Relaxed point defects in Re3Al2Si4 (C2/m)

Each is one defect in a periodic cell, named by the atoms that it adds and removes. Nearby atoms may have rearranged, and its site needn't be the most stable one. Unless it was free, the lattice is the bulk crystal's, which may come from another functional.

One interstitial H atom (Al8HRe12Si16), relaxed in PBEsol with the lattice free:
37
Lattice="7.8296 0.0111 0.0027 -0.0127 -9.0334 0.2001 3.9055 -4.3611 -6.7186" pbc="T T T"
Re 3.938 -4.395 -6.694
Si 9.165 -4.36 -6.714
Re 3.928 -8.93 -6.578
Si 5.248 -6.643 -6.585
Si 10.467 -6.633 -6.623
Si 5.233 -11.147 -6.515
Si 10.461 -11.147 -6.543
Re 7.876 -4.241 -4.618
Re 7.871 -8.757 -4.547
Al 5.28 -4.357 -4.468
Al 5.286 -8.857 -4.364
Re 3.952 -6.62 -4.41
Si 2.685 -4.342 -4.428
Re 3.951 -11.14 -4.319
Si 6.596 -11.119 -4.297
Al 9.172 -11.075 -4.274
Si 2.668 -8.859 -4.332
Si 6.651 -6.564 -4.282
Al 9.158 -6.542 -4.331
H 7.818 -10.2 -3.03
Si 9.075 -4.578 -2.256
Al 6.568 -4.597 -2.207
Al 2.615 -2.295 -2.176
Si 5.209 -2.293 -2.214
Al 6.53 -9.078 -2.066
Si 9.115 -9.032 -2.089
Al 2.616 -6.787 -2.074
Si 5.207 -6.801 -2.119
Re 3.943 -4.529 -2.128
Re 3.927 -9.043 -2.029
Re 7.857 -2.36 -2.01
Re 7.847 -6.892 -1.918
Re 3.967 -2.232 0.04
Re 3.956 -6.764 0.145
Si 2.643 -4.514 0.05
Si 5.26 -4.51 0.086
Si 2.644 -9.044 0.166
